Relaxed structures: In(101) on TiO2(001) (anatase structure)

The metal film is strained to fit the substrate, and the learned potential PET-MAD placed it. DFT then relaxed the substrate's upper half and the film's two nearest planes, with the rest of the film rigid.

The substrate's slab alone (56 O and 28 Ti atoms), relaxed in r2SCAN+rVV10:
84
Lattice="3.7757 7.5513 0 -11.327 3.7757 0 0 0 30.1767" pbc="T T F"
O -3.775 1.686 5.5
O 0.001 1.686 5.5
O -7.55 5.462 5.5
O -3.775 5.462 5.5
O 0.001 5.462 5.5
O -7.55 9.238 5.5
O -3.775 9.238 5.5
Ti 0.001 0.037 6.056
Ti -7.551 3.813 6.056
Ti -3.775 3.813 6.056
Ti 0.001 3.813 6.056
Ti -7.551 7.588 6.056
Ti -3.775 7.588 6.056
Ti 0.001 7.588 6.056
O -9.439 3.582 6.418
O -5.663 3.582 6.418
O -1.887 3.582 6.418
O -9.439 7.357 6.418
O -5.663 7.357 6.418
O -1.887 7.357 6.418
O 1.888 7.357 6.418
O 0 0.092 7.98
O -7.551 3.867 7.98
O -3.775 3.867 7.98
O 0.001 3.867 7.98
O -7.551 7.643 7.98
O -3.775 7.643 7.98
O 0.001 7.643 7.98
Ti -9.438 3.743 8.373
Ti -5.662 3.743 8.373
Ti -1.887 3.743 8.373
Ti -9.438 7.518 8.373
Ti -5.662 7.518 8.373
Ti -1.887 7.518 8.373
Ti 1.889 7.518 8.373
O -5.663 1.888 8.784
O -1.888 1.888 8.784
O -9.439 5.663 8.784
O -5.663 5.663 8.784
O -1.888 5.663 8.784
O 1.888 5.664 8.784
O -5.663 9.439 8.784
O -9.323 3.799 10.37
O -5.747 3.772 10.365
O -1.875 3.762 10.356
O 1.826 3.796 10.354
O -5.561 7.545 10.358
O -1.946 7.519 10.357
O 1.869 7.561 10.355
Ti -9.428 5.64 10.744
Ti -5.669 5.624 10.749
Ti -1.914 1.87 10.782
Ti -1.901 5.635 10.783
Ti 1.905 5.654 10.765
Ti -5.566 9.411 10.788
Ti -1.963 9.397 10.796
O -7.55 6.031 11.093
O -7.529 9.588 11.123
O -3.782 1.928 11.182
O 0.041 1.933 11.181
O -3.824 5.592 11.207
O -0.016 5.738 11.169
O -3.758 9.446 11.181
O -1.872 1.758 12.731
O -1.903 5.415 12.722
O 1.908 5.605 12.707
O -1.882 9.079 12.71
O -5.657 9.279 12.706
O -5.814 5.399 12.75
O -9.322 5.546 12.768
Ti -7.549 6.132 12.968
Ti -7.502 9.656 13.025
Ti -3.816 1.748 13.088
Ti 0.018 1.95 13.078
Ti -3.817 5.332 13.116
Ti 0.007 5.651 13.072
Ti -3.784 8.83 13.325
O 0.059 3.659 13.609
O -11.267 3.786 13.615
O 0.005 7.357 13.643
O -7.545 7.724 13.632
O -3.848 3.476 13.683
O -3.856 6.945 13.842
O -3.736 9.817 14.611

The strained film alone (44 In atoms), relaxed in r2SCAN+rVV10:
44
Lattice="3.7757 7.5513 0 -11.327 3.7757 0 0 0 30.1767" pbc="T T F"
In -9.763 3.617 16.342
In -1.24 1.524 16.409
In -3.963 3.301 16.41
In -0.91 4.635 16.403
In -6.672 5.05 16.365
In 2.228 6.003 16.393
In -3.616 6.422 16.389
In -9.494 6.708 16.448
In -0.518 7.719 16.418
In -6.372 8.103 16.405
In -3.195 9.502 16.374
In 0.428 1.288 19.129
In -8.175 3.367 19.145
In -2.33 3.02 19.176
In 0.745 4.393 19.174
In -5.081 4.744 19.157
In -1.99 6.117 19.155
In -7.815 6.449 19.161
In 1.101 7.48 19.168
In -4.729 7.837 19.16
In -1.635 9.207 19.171
In -7.482 9.547 19.16
In -3.592 1.574 21.766
In -0.503 2.947 21.766
In -6.338 3.29 21.766
In -3.249 4.663 21.766
In -9.084 5.006 21.766
In -0.16 6.036 21.766
In -5.995 6.379 21.766
In 2.929 7.409 21.766
In -2.906 7.752 21.766
In -8.741 8.095 21.766
In -5.652 9.468 21.766
In -1.836 1.47 24.465
In 1.253 2.843 24.465
In -4.582 3.186 24.465
In -10.417 3.53 24.465
In -1.493 4.559 24.465
In -7.328 4.903 24.465
In 1.596 5.932 24.465
In -4.239 6.276 24.465
In -1.15 7.649 24.465
In -6.985 7.992 24.465
In -3.896 9.365 24.465

The substrate's slab alone (56 O and 28 Ti atoms), relaxed in r2SCAN+rVV10:
84
Lattice="3.7757 7.5513 0 -11.327 3.7757 0 0 0 30.1767" pbc="T T F"
O -3.775 1.686 5.5
O 0.001 1.686 5.5
O -7.55 5.462 5.5
O -3.775 5.462 5.5
O 0.001 5.462 5.5
O -7.55 9.238 5.5
O -3.775 9.238 5.5
Ti 0.001 0.037 6.056
Ti -7.551 3.813 6.056
Ti -3.775 3.813 6.056
Ti 0.001 3.813 6.056
Ti -7.551 7.588 6.056
Ti -3.775 7.588 6.056
Ti 0.001 7.588 6.056
O -9.439 3.582 6.418
O -5.663 3.582 6.418
O -1.887 3.582 6.418
O -9.439 7.357 6.418
O -5.663 7.357 6.418
O -1.887 7.357 6.418
O 1.888 7.357 6.418
O 0 0.092 7.98
O -7.551 3.867 7.98
O -3.775 3.867 7.98
O 0.001 3.867 7.98
O -7.551 7.643 7.98
O -3.775 7.643 7.98
O 0.001 7.643 7.98
Ti -9.438 3.743 8.373
Ti -5.662 3.743 8.373
Ti -1.887 3.743 8.373
Ti -9.438 7.518 8.373
Ti -5.662 7.518 8.373
Ti -1.887 7.518 8.373
Ti 1.889 7.518 8.373
O -5.663 1.888 8.784
O -1.888 1.888 8.784
O -9.439 5.663 8.784
O -5.663 5.663 8.784
O -1.888 5.663 8.784
O 1.888 5.664 8.784
O -5.663 9.439 8.784
O -9.439 3.776 10.367
O -5.663 3.776 10.367
O -1.888 3.776 10.367
O 1.888 3.776 10.367
O -5.663 7.551 10.367
O -1.888 7.551 10.367
O 1.888 7.551 10.367
Ti -1.888 1.854 10.777
Ti -9.439 5.63 10.777
Ti -5.663 5.63 10.777
Ti -1.888 5.63 10.777
Ti 1.888 5.63 10.777
Ti -5.663 9.406 10.777
Ti -1.888 9.406 10.777
O -3.776 1.979 11.169
O 0 1.979 11.169
O -7.551 5.755 11.169
O -3.776 5.755 11.169
O 0 5.755 11.169
O -7.551 9.531 11.169
O -3.776 9.531 11.169
O -1.887 1.693 12.731
O -9.439 5.468 12.731
O -5.663 5.468 12.731
O -1.887 5.468 12.731
O 1.888 5.468 12.731
O -5.663 9.244 12.731
O -1.887 9.244 12.731
Ti -3.775 1.923 13.093
Ti 0 1.923 13.093
Ti -7.551 5.699 13.093
Ti -3.775 5.699 13.093
Ti 0 5.699 13.093
Ti -7.551 9.474 13.093
Ti -3.775 9.474 13.093
O -7.551 3.572 13.649
O -3.775 3.572 13.649
O 0.001 3.572 13.649
O -7.551 7.348 13.649
O -3.775 7.348 13.649
O 0.001 7.348 13.649
O -7.551 11.124 13.649

The strained film alone (44 In atoms), relaxed in r2SCAN+rVV10:
44
Lattice="3.7757 7.5513 0 -11.327 3.7757 0 0 0 30.1767" pbc="T T F"
In -0.888 1.65 15.94
In -3.634 3.366 15.94
In -9.469 3.709 15.94
In -0.545 4.739 15.94
In -6.38 5.082 15.94
In 2.544 6.112 15.94
In -3.291 6.455 15.94
In -9.126 6.798 15.94
In -0.201 7.828 15.94
In -6.037 8.171 15.94
In -2.947 9.544 15.94
In -5.063 1.857 18.721
In -1.974 3.23 18.721
In -7.809 3.573 18.721
In 1.115 4.603 18.721
In -4.72 4.946 18.721
In -10.555 5.289 18.721
In -1.631 6.319 18.721
In -7.466 6.662 18.721
In 1.458 7.692 18.721
In -4.377 8.035 18.721
In -7.123 9.751 18.721
In -3.234 1.744 21.331
In -0.145 3.117 21.331
In -5.98 3.46 21.331
In -2.891 4.833 21.331
In -8.726 5.177 21.331
In 0.198 6.206 21.331
In -5.637 6.55 21.331
In 3.287 7.579 21.331
In -2.548 7.923 21.331
In -8.383 8.266 21.331
In -5.293 9.639 21.331
In -1.478 1.641 24.03
In -4.224 3.357 24.03
In -10.059 3.7 24.03
In -1.135 4.73 24.03
In -6.97 5.073 24.03
In 1.954 6.103 24.03
In -3.881 6.446 24.03
In -9.716 6.79 24.03
In -0.791 7.819 24.03
In -6.627 8.163 24.03
In -3.537 9.536 24.03
